Relaxed structures: Fm-3m Ag(100) on Fm-3m CaS(100)

10 cells of Ag(100) on 5 of CaS(100), with [021] along [01-3]; the film is strained by −1.6% and −1.6% in the plane and +2.1% along its normal. The learned potential PET-MAD placed the film on the substrate, for up to three pairs of terminations. DFT then relaxed up to 6 Å on each side of the interface, with the rest of the substrate held and the rest of the film rigid, and the same atoms of each slab alone.

The interface (Ag60Ca35S35), relaxed in r2SCAN+rVV10:
130
Lattice="4.0193 8.0386 0 -8.0386 4.0193 0 0 0 43.2" pbc="T T F"
S -2.006 2.008 6.509
S -6.026 6.027 6.509
S -2.006 6.027 6.509
S 2.013 6.027 6.509
S -2.006 10.046 6.509
Ca -4.016 4.017 6.591
Ca 0.003 4.017 6.591
Ca -4.016 8.036 6.591
Ca 0.003 8.036 6.591
Ca -4.016 12.055 6.591
Ca -2.007 2.009 9.349
Ca -6.027 6.028 9.349
Ca -2.007 6.028 9.349
Ca 2.012 6.028 9.349
Ca -2.007 10.047 9.349
S 0 -0.001 9.384
S -4.019 4.019 9.384
S 0 4.019 9.384
S -4.019 8.038 9.384
S 0 8.038 9.384
Ca 0 0 12.207
S -2.01 2.01 12.207
Ca -4.019 4.019 12.207
Ca 0 4.019 12.207
S -6.029 6.029 12.207
S -2.01 6.029 12.207
S 2.01 6.029 12.207
Ca -4.019 8.039 12.207
Ca 0 8.039 12.207
S -2.01 10.048 12.207
S 0 0 15.049
Ca -2.01 2.01 15.049
S -4.019 4.019 15.049
S 0 4.019 15.049
Ca -6.029 6.029 15.049
Ca -2.01 6.029 15.049
Ca 2.01 6.029 15.049
S -4.019 8.039 15.049
S 0 8.039 15.049
Ca -2.01 10.048 15.049
Ca 0 0 17.891
S -2.01 2.01 17.891
Ca -4.019 4.019 17.891
Ca 0 4.019 17.891
S -6.029 6.029 17.891
S -2.01 6.029 17.891
S 2.01 6.029 17.891
Ca -4.019 8.039 17.891
Ca 0 8.039 17.891
S -2.01 10.048 17.891
S 0.001 0.003 20.715
Ca -2.009 2.007 20.73
S -4.015 4.018 20.713
Ca -6.027 6.029 20.732
Ca -2.011 6.028 20.731
Ca 2.009 6.03 20.732
S -4.023 8.039 20.715
S -0.001 8.034 20.714
Ca -2.01 10.048 20.695
S 0 4.019 20.75
Ca -8.022 4.02 23.514
Ca -4.018 4.001 23.511
Ca -0.018 8.037 23.511
Ca -4.02 8.055 23.514
S -2.009 10.048 23.487
S -2.025 1.989 23.582
Ca 0.001 4.018 23.584
S -6.007 6.013 23.584
S -2.029 6.042 23.584
S 2.023 6.049 23.587
Ag -1.966 10.045 26.116
Ag -3.124 1.613 26.23
Ag -5.593 4.862 26.247
Ag -2.36 7.189 26.235
Ag -4.819 10.436 26.25
Ag -0.355 1.234 26.41
Ag -2.734 4.418 26.394
Ag 0.448 6.792 26.393
Ag -5.216 7.632 26.409
Ag 0.045 4.013 26.602
Ag -4.419 3.212 28.306
Ag -0.754 8.48 28.302
Ag -3.526 8.832 28.313
Ag -3.173 11.605 28.317
Ag -3.973 6.022 28.404
Ag 2.052 8.035 28.403
Ag -1.615 2.797 28.484
Ag 1.702 5.234 28.487
Ag -1.173 5.675 28.481
Ag -6.775 6.377 28.49
Ag -0.365 1.181 30.533
Ag -3.197 1.606 30.516
Ag 0.044 4.015 30.544
Ag -2.788 4.424 30.532
Ag -5.585 4.791 30.518
Ag 0.454 6.849 30.532
Ag -2.362 7.256 30.516
Ag -5.16 7.624 30.534
Ag -1.963 10.042 30.478
Ag -4.752 10.442 30.518
Ag -1.562 2.809 32.641
Ag -4.376 3.211 32.641
Ag -7.189 3.612 32.641
Ag 1.653 5.22 32.641
Ag -1.16 5.622 32.641
Ag -3.974 6.024 32.641
Ag -6.787 6.426 32.641
Ag 2.055 8.034 32.641
Ag -0.759 8.436 32.641
Ag -3.572 8.838 32.641
Ag -0.359 1.199 34.733
Ag -3.173 1.601 34.733
Ag 0.043 4.012 34.733
Ag -2.771 4.414 34.733
Ag -5.584 4.816 34.733
Ag 0.445 6.826 34.733
Ag -2.369 7.228 34.733
Ag -5.182 7.63 34.733
Ag -1.967 10.041 34.733
Ag -4.78 10.443 34.733
Ag -1.566 2.808 36.787
Ag -4.379 3.21 36.787
Ag -7.193 3.612 36.787
Ag 1.65 5.219 36.787
Ag -1.164 5.621 36.787
Ag -3.977 6.023 36.787
Ag -6.791 6.425 36.787
Ag 2.052 8.033 36.787
Ag -0.762 8.435 36.787
Ag -3.575 8.837 36.787

The strained slab of Fm-3m Ag(100) alone (Ag60), relaxed in r2SCAN+rVV10:
60
Lattice="4.0193 8.0386 0 -8.0386 4.0193 0 0 0 24" pbc="T T F"
Ag -0.356 1.203 6.764
Ag -3.169 1.605 6.764
Ag 0.046 4.016 6.764
Ag -2.767 4.418 6.764
Ag -5.581 4.82 6.764
Ag 0.448 6.83 6.764
Ag -2.365 7.232 6.764
Ag -5.179 7.634 6.764
Ag -1.964 10.045 6.764
Ag -4.777 10.447 6.764
Ag -1.561 2.81 8.818
Ag -4.375 3.212 8.818
Ag -7.188 3.614 8.818
Ag 1.654 5.222 8.818
Ag -1.159 5.624 8.818
Ag -3.973 6.026 8.818
Ag -6.786 6.428 8.818
Ag 2.056 8.036 8.818
Ag -0.757 8.437 8.818
Ag -3.571 8.839 8.818
Ag -0.355 1.203 10.927
Ag -3.168 1.605 10.927
Ag 0.047 4.016 10.927
Ag -2.767 4.418 10.927
Ag -5.58 4.82 10.927
Ag 0.449 6.83 10.927
Ag -2.365 7.232 10.927
Ag -5.178 7.634 10.927
Ag -1.963 10.045 10.927
Ag -4.776 10.447 10.927
Ag -1.56 2.811 13.042
Ag -4.374 3.213 13.042
Ag -7.187 3.615 13.042
Ag 1.655 5.223 13.042
Ag -1.158 5.624 13.042
Ag -3.972 6.026 13.042
Ag -6.785 6.428 13.042
Ag 2.057 8.036 13.042
Ag -0.756 8.438 13.042
Ag -3.57 8.84 13.042
Ag -0.357 1.201 15.135
Ag -3.171 1.603 15.135
Ag 0.045 4.014 15.135
Ag -2.769 4.416 15.135
Ag -5.582 4.818 15.135
Ag 0.447 6.828 15.135
Ag -2.367 7.23 15.135
Ag -5.18 7.632 15.135
Ag -1.965 10.043 15.135
Ag -4.778 10.445 15.135
Ag -1.563 2.81 17.189
Ag -4.377 3.212 17.189
Ag -7.191 3.614 17.189
Ag 1.652 5.222 17.189
Ag -1.162 5.623 17.189
Ag -3.975 6.025 17.189
Ag -6.789 6.427 17.189
Ag 2.054 8.035 17.189
Ag -0.76 8.437 17.189
Ag -3.573 8.839 17.189
